Relaxed surfaces of AgInCr4Se8 (F-43m)

Miller indices refer to the conventional cell with roughly a = 10.9 Å. A slab's termination, or an adsorbate's site, needn't be the most stable one. Unless it was free, the lattice is the bulk crystal's, which may come from another functional.

A (100) slab (4 Ag, 16 Cr, 4 In and 32 Se atoms, net moment 48 μB), relaxed in r2SCAN with the first 26 atoms held:
56
Lattice="7.623 0 0 0 15.2459 0 0 0 25.1805" pbc="T T F"
Se 1.697 3.811 11.095
Se 5.926 3.811 11.095
Se 1.697 11.434 11.095
Se 5.926 11.434 11.095
Cr 0 1.97 11.197
Cr 0 5.653 11.197
Cr 0 9.593 11.197
Cr 0 13.276 11.197
Se 1.692 0 11.394
Se 5.931 0 11.394
Se 1.692 7.623 11.394
Se 5.931 7.623 11.394
Ag 3.811 3.811 12.59
Ag 3.811 11.434 12.59
Se 0 1.692 13.787
Se 0 5.931 13.787
Se 0 9.315 13.787
Se 0 13.554 13.787
Cr 1.97 0 13.983
Cr 5.653 0 13.983
Cr 1.97 7.623 13.983
Cr 5.653 7.623 13.983
Se 3.811 1.697 14.085
Se 3.811 5.926 14.085
Se 3.811 9.32 14.085
Se 3.811 13.549 14.085
Ag 0 0 7.904
Se 3.811 2.204 8.309
Se 3.811 5.512 8.285
Se 3.811 9.734 8.285
Se 3.811 13.042 8.309
Se 0 2.309 8.611
Se 0 12.937 8.611
Cr 1.909 3.915 8.705
Cr 5.714 3.915 8.705
Se 0 5.586 8.666
Se 0 9.66 8.666
Cr 1.909 11.331 8.705
Cr 5.714 11.331 8.705
In 3.811 0 9.734
In 3.811 7.623 9.804
In 0 3.837 15.41
In 0 11.409 15.41
Cr 3.811 1.988 16.474
Cr 3.811 5.799 16.479
Se 2.097 7.623 16.525
Se 5.526 7.623 16.525
Cr 3.811 9.447 16.479
Cr 3.811 13.258 16.474
Se 2.243 0 16.552
Se 5.38 0 16.552
Se 2.158 3.834 16.884
Se 5.465 3.834 16.884
Se 2.158 11.412 16.884
Se 5.465 11.412 16.884
Ag 0 0 17.452

A (110) slab (3 Ag, 12 Cr, 3 In and 24 Se atoms, net moment 36 μB), relaxed in r2SCAN:
42
Lattice="7.623 0 0 0 10.7805 0 0 0 25.7058" pbc="T T F"
Se 0 1.231 7.249
Se 3.811 1.355 7.377
Cr 0 3.567 7.431
Cr 1.941 1.281 8.968
Cr 5.682 1.281 8.968
Se 1.742 3.86 9.024
Se 5.881 3.86 9.024
Se 2.149 9.536 9.007
Se 5.474 9.536 9.007
Ag 3.811 5.308 9.254
In 0 9.122 10.3
Se 3.811 1.209 10.718
Se 0 1.452 10.702
Cr 0 3.98 10.876
Cr 3.811 9.437 10.924
Se 0 6.615 11.15
Se 3.811 6.923 11.163
In 3.811 2.678 12.853
Se 1.682 4.182 12.853
Se 5.941 4.182 12.853
Cr 1.925 6.75 12.853
Cr 5.697 6.75 12.853
Se 2.124 9.28 12.853
Se 5.498 9.28 12.853
Ag 0 10.779 12.853
Se 3.811 6.923 14.543
Se 0 6.615 14.556
Cr 0 3.98 14.83
Cr 3.811 9.437 14.782
Se 3.811 1.209 14.987
Se 0 1.452 15.004
In 0 9.122 15.405
Ag 3.811 5.308 16.452
Cr 1.941 1.281 16.738
Cr 5.682 1.281 16.738
Se 1.742 3.86 16.682
Se 5.881 3.86 16.682
Se 2.149 9.536 16.699
Se 5.474 9.536 16.699
Se 3.811 1.355 18.329
Cr 0 3.567 18.275
Se 0 1.231 18.457

A (100) slab (2 Ag, 8 Cr, 2 In and 16 Se atoms, net moment 24 μB), relaxed in r2SCAN with the first 14 atoms held:
28
Lattice="7.623 0 0 0 7.623 0 0 0 23.9842" pbc="T T F"
In 0 3.811 9.895
Se 3.811 1.697 11.095
Se 3.811 5.926 11.095
Cr 1.97 0 11.197
Cr 5.653 0 11.197
Se 0 1.692 11.394
Se 0 5.931 11.394
Ag 3.811 3.811 12.59
Se 1.692 0 13.787
Se 5.931 0 13.787
Cr 0 1.97 13.983
Cr 0 5.653 13.983
Se 1.697 3.811 14.085
Se 5.926 3.811 14.085
Ag 0 0 7.725
Se 2.125 3.811 8.315
Se 5.498 3.811 8.315
Se 2.244 0 8.608
Se 5.379 0 8.608
Cr 3.811 1.965 8.699
Cr 3.811 5.658 8.699
In 3.811 0 15.471
Se 0 2.098 16.505
Cr 1.854 3.811 16.471
Cr 5.769 3.811 16.471
Se 0 5.525 16.505
Se 3.811 2.187 16.867
Se 3.811 5.436 16.867

A (311) slab (4 Ag, 16 Cr, 4 In and 32 Se atoms, net moment 48 μB), relaxed in r2SCAN with the first 20 atoms held:
56
Lattice="7.623 0 0 -3.8115 12.6412 0 0 0 28.1914" pbc="T T F"
Cr 3.811 1.072 12.021
Se 2.12 2.937 12.683
Se 5.503 2.937 12.683
Se 0 9.445 12.775
Se 3.811 9.323 13.048
Ag 0 6.895 13.226
Cr -1.841 10.937 13.591
Cr 1.841 10.937 13.591
Cr 3.811 4.636 13.701
In 0 2.298 14.039
Se 0 12.516 14.223
Se 3.811 12.383 14.491
Se 2.114 6.258 14.578
Se 5.509 6.258 14.578
Cr 3.811 7.967 15.271
Se -2.12 9.833 15.933
Se 2.12 9.833 15.933
Se 3.811 3.699 16.026
Se 0 3.577 16.298
Ag 3.811 1.149 16.476
Cr 0 3.906 7.606
Se 1.813 5.296 8.122
Se 5.81 5.296 8.122
Cr 0 6.839 9.04
Se -1.66 8.727 9.343
Se 1.66 8.727 9.343
Se 0 2.531 9.517
Se 3.811 2.41 9.787
Ag 0 0.082 10.241
Cr 1.93 4.023 10.382
Cr 5.693 4.023 10.382
Cr 0 10.237 10.51
In 3.811 8.121 10.706
Se 0 5.534 11.076
Se 3.811 5.525 11.243
Se -1.654 11.96 11.279
Se 1.654 11.96 11.279
Cr 1.91 5.18 16.867
Cr 5.713 5.18 16.867
Cr 3.811 11.522 16.914
In 0 9.19 17.386
Se 3.811 6.688 17.456
Se 1.666 0.563 17.756
Se 5.957 0.563 17.756
Se 0 6.648 17.784
Cr 0 2.307 18.529
Se 1.694 4.094 19.188
Se 5.929 4.094 19.188
Ag 3.811 8.275 19.301
In 3.811 2.738 19.377
Se 3.811 10.716 19.356
Se 0 10.53 19.608
Cr -1.916 12.214 19.97
Cr 1.916 12.214 19.97
Se 0 1.062 20.754
Se 3.811 0.836 21.07

A (111) slab (2 Ag, 8 Cr, 2 In and 16 Se atoms, net moment 24.1 μB), relaxed in r2SCAN with the first 11 atoms held:
28
Lattice="7.623 0 0 -3.8115 6.6017 0 0 0 25.9915" pbc="T T F"
Se 0 4.401 11.534
Se 2.12 1.224 11.702
Se 5.503 1.224 11.702
Se 3.811 4.154 11.702
In 0 0 12.567
Cr 3.811 2.201 13.424
Ag 0 4.401 14.123
Se 3.811 0.241 14.986
Se 2.114 3.18 14.986
Se 5.509 3.18 14.986
Se 0 0 15.163
Cr 0 4.401 7.54
Ag 0 0 8.022
Se 0 2.378 8.786
Se -1.752 5.413 8.786
Se 1.752 5.413 8.786
Se 3.811 2.201 8.903
Cr 3.811 0.01 10.227
Cr 1.915 3.296 10.227
Cr 5.708 3.296 10.227
Cr 1.952 1.127 16.485
Cr 5.671 1.127 16.485
Cr 3.811 4.348 16.485
In 0 4.401 17.342
Se 3.811 2.201 17.833
Se 0 1.942 17.931
Se -2.129 5.63 17.931
Se 2.129 5.63 17.931
